Relaxed structures: P63/mmc WB2(10-12) on I4/mmm Ba2SnO4(001)

2 cells of WB2(10-12) on 5 of Ba2SnO4(001), with [1-210] along [1-10]; the film is strained by −1.5% and −2.5% in the plane and +1.4% along its normal. The learned potential PET-MAD placed the film on the substrate, for up to three pairs of terminations. DFT then relaxed up to 6 Å on each side of the interface, with the rest of the substrate held and the rest of the film rigid, and the same atoms of each slab alone.

The interface (80 B, 30 Ba, 60 O, 15 Sn and 40 W atoms), relaxed in r2SCAN+rVV10:
225
Lattice="4.1438 4.1438 0 -12.4314 8.2876 0 0 0 44.8" pbc="T T F"
O -0.004 0.004 6.714
O -4.148 4.147 6.714
O -0.004 4.147 6.714
O -8.292 8.291 6.714
O -4.148 8.291 6.714
Ba -2.071 2.072 6.812
Ba 2.072 2.072 6.812
Ba -6.215 6.216 6.812
Ba -2.071 6.216 6.812
Ba -6.215 10.36 6.812
O -0.002 2.074 8.756
Sn -4.148 4.145 8.753
O -2.075 4.144 8.756
Sn -0.004 4.145 8.753
O 2.069 4.144 8.756
Sn 4.14 4.145 8.753
O -8.29 6.217 8.756
O -4.146 6.217 8.756
O -0.002 6.217 8.756
O -10.362 8.288 8.756
Sn -8.291 8.289 8.753
O -6.219 8.288 8.756
Sn -4.148 8.289 8.753
O -2.075 8.288 8.756
O -8.29 10.361 8.756
Ba -2.076 2.071 10.698
Ba 2.067 2.071 10.698
Ba -6.22 6.215 10.698
Ba -2.076 6.215 10.698
Ba -6.22 10.359 10.698
O -0.001 0.005 10.822
O -4.145 4.149 10.822
O -0.001 4.149 10.822
O -8.288 8.293 10.822
O -4.145 8.293 10.822
O -2.072 2.072 13.319
O 2.072 2.072 13.319
O -6.216 6.216 13.319
O -2.072 6.216 13.319
O -6.216 10.36 13.319
Ba 0 0 13.443
Ba -4.144 4.144 13.443
Ba 0 4.144 13.443
Ba -8.288 8.288 13.443
Ba -4.144 8.288 13.443
Sn -2.072 2.072 15.39
O 0 2.072 15.39
Sn 2.072 2.072 15.39
O -6.216 4.144 15.39
O -2.072 4.144 15.39
O 2.072 4.144 15.39
O -8.288 6.216 15.39
Sn -6.216 6.216 15.39
O -4.144 6.216 15.39
Sn -2.072 6.216 15.39
O 0 6.216 15.39
O -10.36 8.288 15.39
O -6.216 8.288 15.39
O -8.288 10.36 15.39
Sn -6.216 10.36 15.39
Ba 0 0 17.336
Ba -4.144 4.144 17.336
Ba 0 4.144 17.336
Ba -8.288 8.288 17.336
Ba -4.144 8.288 17.336
O -2.072 2.072 17.461
O 2.072 2.072 17.461
O -6.216 6.216 17.461
O -2.072 6.216 17.461
O -6.216 10.36 17.461
O -4.039 4.039 19.931
O -4.149 8.293 19.89
O -0.085 0.085 20.003
O 0.129 4.016 20.034
O -8.33 8.33 19.962
Ba -2.057 2.057 20.125
Ba -6.207 6.207 20.058
Ba -2.038 6.182 20.097
Ba -10.348 10.348 20.088
Ba -6.2 10.344 20.125
O -4.119 6.195 21.888
O -2.051 8.263 21.889
Sn -0.002 0.001 22.047
Sn -4.132 4.132 21.97
O -2.001 4.114 22.048
O 0.029 6.145 22.048
O -8.269 6.191 21.95
Sn -8.242 8.242 22.01
O -10.393 8.294 22.042
O -6.192 8.269 21.951
Sn -4.121 8.265 21.95
O -8.295 10.393 22.042
Sn 0.036 4.108 22.101
O 0.018 2.047 22.309
O 2.096 4.125 22.308
O -4.176 4.178 23.948
Ba -10.128 10.127 23.914
Ba -6.167 6.167 23.97
O -8.232 8.23 24.003
O -4.107 8.251 23.975
Ba -2.136 6.28 24.093
Ba -2.315 2.315 24.153
O -0.152 4.296 24.358
Ba -5.964 10.108 24.377
O -8.184 12.326 24.378
B 0.107 4.037 25.75
W -0.169 0.169 26.216
B -0.346 2.499 26.53
B 1.644 4.49 26.532
W 1.828 2.317 26.57
B -3.322 5.387 26.96
B -1.243 7.464 26.959
B -1.66 1.661 27.131
W -3.494 7.639 27.197
B -9.148 9.152 27.18
W -5.55 5.549 27.266
B -7.802 5.745 27.254
B -5.744 7.804 27.254
B -7.052 11.198 27.252
W -1.78 3.899 27.637
W 0.244 5.923 27.636
B -10.756 8.673 27.619
B -8.674 10.76 27.624
B -4.043 4.043 27.787
B -2.001 6.146 27.788
B -7.061 7.062 27.983
B -4.993 9.138 27.953
W -9.289 7.209 28.413
W -7.209 9.288 28.411
W 0.216 1.856 28.732
W 2.287 3.928 28.734
B -2.036 2.036 28.944
B 0.054 4.09 28.937
B -4.947 4.948 29.283
B -2.879 7.024 29.264
B -10.758 8.685 29.529
B -8.684 10.761 29.529
W -7.24 5.166 29.566
W -5.163 7.242 29.565
B -1.221 3.3 29.751
B 0.845 5.367 29.751
B -7.42 7.422 29.769
B -5.348 9.494 29.763
W -3.495 3.497 30.078
W -1.428 5.573 30.069
B -10.348 10.348 30.098
B -8.277 12.422 30.096
B -3.699 5.777 30.335
B -1.632 7.844 30.335
B -8.683 6.612 30.622
B -6.609 8.688 30.622
W -8.894 8.898 30.864
W -6.819 10.966 30.874
W -1.431 1.431 31.195
W 0.64 3.505 31.177
B -1.629 3.703 31.429
B 0.443 5.775 31.429
B -6.618 4.545 31.723
B -4.546 6.617 31.723
W -6.817 6.824 32.014
W -4.745 8.896 32.014
B -10.334 10.334 31.959
B -8.262 12.406 31.959
B -2.88 2.884 32.255
B -0.808 4.956 32.255
B -9.105 7.036 32.269
B -7.033 9.108 32.269
W -3.094 5.168 32.51
W -1.023 7.24 32.51
B 0.417 1.653 32.561
B 2.489 3.725 32.561
B -5.37 5.369 32.797
B -3.298 7.441 32.797
B -8.278 8.281 33.101
B -6.206 10.353 33.101
W -10.556 8.486 33.337
W -8.484 10.558 33.337
W -1.018 3.093 33.649
W 1.054 5.165 33.649
B -3.307 3.312 33.898
B -1.235 5.383 33.898
B -6.22 6.222 34.177
B -4.148 8.294 34.177
B 0.442 1.631 34.436
B 2.514 3.703 34.436
W -8.491 6.421 34.443
W -6.419 8.493 34.443
B -2.49 4.567 34.749
B -0.418 6.639 34.749
B -8.709 8.711 34.754
B -6.637 10.783 34.754
B -1.226 1.226 34.987
B 0.846 3.298 34.987
W -4.75 4.755 34.971
W -2.679 6.827 34.971
B -7.027 4.957 35.205
B -4.955 7.029 35.205
B -9.968 7.899 35.588
B -7.896 9.971 35.588
W -10.138 10.139 35.818
W -8.066 12.211 35.818
W -2.677 2.684 36.077
W -0.605 4.756 36.077
B -2.832 4.909 36.546
B -0.76 6.98 36.546
B -7.906 5.838 36.733
B -5.834 7.91 36.733
W -8.094 8.1 36.852
W -6.022 10.171 36.852
B -1.234 1.236 36.982
B 0.838 3.308 36.982
B -0.732 2.807 37.21
B 1.34 4.879 37.21
B -4.147 4.152 37.264
W -6.396 4.332 37.268
B -2.075 6.223 37.264
W -4.324 6.404 37.268
B -6.551 6.556 37.427
B -4.479 8.628 37.427
B -10.059 7.991 37.954
B -7.987 10.063 37.954
W 0.717 1.358 38.086
W 2.789 3.43 38.086
B -9.515 9.518 38.052
B -7.443 11.59 38.052

The strained slab of P63/mmc WB2(10-12) alone (80 B and 40 W atoms), relaxed in r2SCAN+rVV10:
120
Lattice="4.1438 4.1438 0 -12.4314 8.2876 0 0 0 25.6" pbc="T T F"
W -0.177 0.175 7.046
W 1.853 2.289 7.043
B -0.355 2.436 6.97
B 0.163 3.978 7.019
B 1.705 4.497 6.973
B -3.281 5.355 7.527
B -1.213 7.423 7.526
B -1.708 1.706 7.559
W -5.51 5.509 7.781
B -7.758 5.687 7.813
W -3.447 7.59 7.781
B -5.687 7.758 7.813
B -9.07 9.071 7.817
B -7 11.142 7.755
B -10.667 8.591 8.08
B -8.594 10.669 8.088
W -1.757 3.849 8.235
W 0.292 5.898 8.235
B -4.017 4.016 8.34
B -1.96 6.103 8.344
B -7.019 7.02 8.504
B -4.958 9.103 8.489
W -9.224 7.159 9.006
W -7.16 9.223 9.007
W 0.284 1.791 9.274
W 2.351 3.858 9.276
B -1.972 1.971 9.512
B 0.11 4.032 9.526
B -4.899 4.898 9.835
B -2.828 6.97 9.835
W -7.187 5.109 10.132
W -5.112 7.185 10.132
B -10.695 8.628 10.092
B -8.628 10.695 10.092
B -1.162 3.234 10.322
B 0.907 5.303 10.321
B -7.361 7.36 10.334
B -5.291 9.434 10.33
W -1.374 5.516 10.64
B -10.292 10.29 10.648
B -8.222 12.365 10.648
W -3.449 3.447 10.653
B -3.651 5.722 10.899
B -1.579 7.794 10.899
B -8.627 6.555 11.19
B -6.555 8.628 11.191
W -8.84 8.84 11.444
W -6.771 10.915 11.437
W -1.38 1.377 11.756
W 0.694 3.448 11.76
B -1.576 3.647 11.996
B 0.495 5.718 11.996
B -6.566 4.49 12.29
B -4.494 6.562 12.29
B -10.282 10.279 12.526
B -8.21 12.351 12.526
W -6.766 6.769 12.581
W -4.694 8.841 12.581
B -2.829 2.829 12.822
B -0.757 4.901 12.822
B -9.054 6.981 12.836
B -6.982 9.053 12.836
B 0.469 1.598 13.128
B 2.541 3.67 13.128
W -3.043 5.114 13.077
W -0.971 7.186 13.077
B -5.319 5.314 13.363
B -3.247 7.386 13.363
B -8.227 8.226 13.667
B -6.155 10.298 13.667
W -10.505 8.431 13.903
W -8.433 10.503 13.903
W -0.966 3.039 14.216
W 1.106 5.111 14.216
B -3.256 3.257 14.465
B -1.184 5.329 14.465
B -6.169 6.167 14.743
B -4.097 8.239 14.743
B 0.493 1.576 15.002
B 2.565 3.648 15.002
W -8.439 6.366 15.009
W -6.367 8.438 15.009
B -2.439 4.512 15.315
B -0.367 6.584 15.315
B -8.657 8.656 15.32
B -6.585 10.728 15.32
W -4.699 4.7 15.537
W -2.627 6.772 15.537
B -1.174 1.171 15.554
B 0.898 3.243 15.554
B -6.976 4.902 15.771
B -4.904 6.974 15.771
B -9.916 7.844 16.154
B -7.845 9.916 16.154
W -10.086 10.084 16.384
W -8.014 12.156 16.384
W -2.625 2.629 16.643
W -0.553 4.701 16.643
B -2.78 4.854 17.113
B -0.709 6.926 17.113
B -7.854 5.784 17.299
B -5.783 7.855 17.299
W -8.043 8.045 17.418
W -5.971 10.117 17.418
B -1.182 1.181 17.549
B 0.89 3.253 17.549
B -0.681 2.752 17.776
B -4.096 4.097 17.831
W -6.345 4.277 17.834
B 1.391 4.824 17.776
B -2.024 6.169 17.831
W -4.273 6.349 17.834
B -6.5 6.501 17.993
B -4.428 8.573 17.993
B -10.008 7.936 18.521
B -7.936 10.008 18.521
B -9.463 9.463 18.618
B -7.392 11.535 18.618
W 0.768 1.303 18.653
W 2.84 3.375 18.653
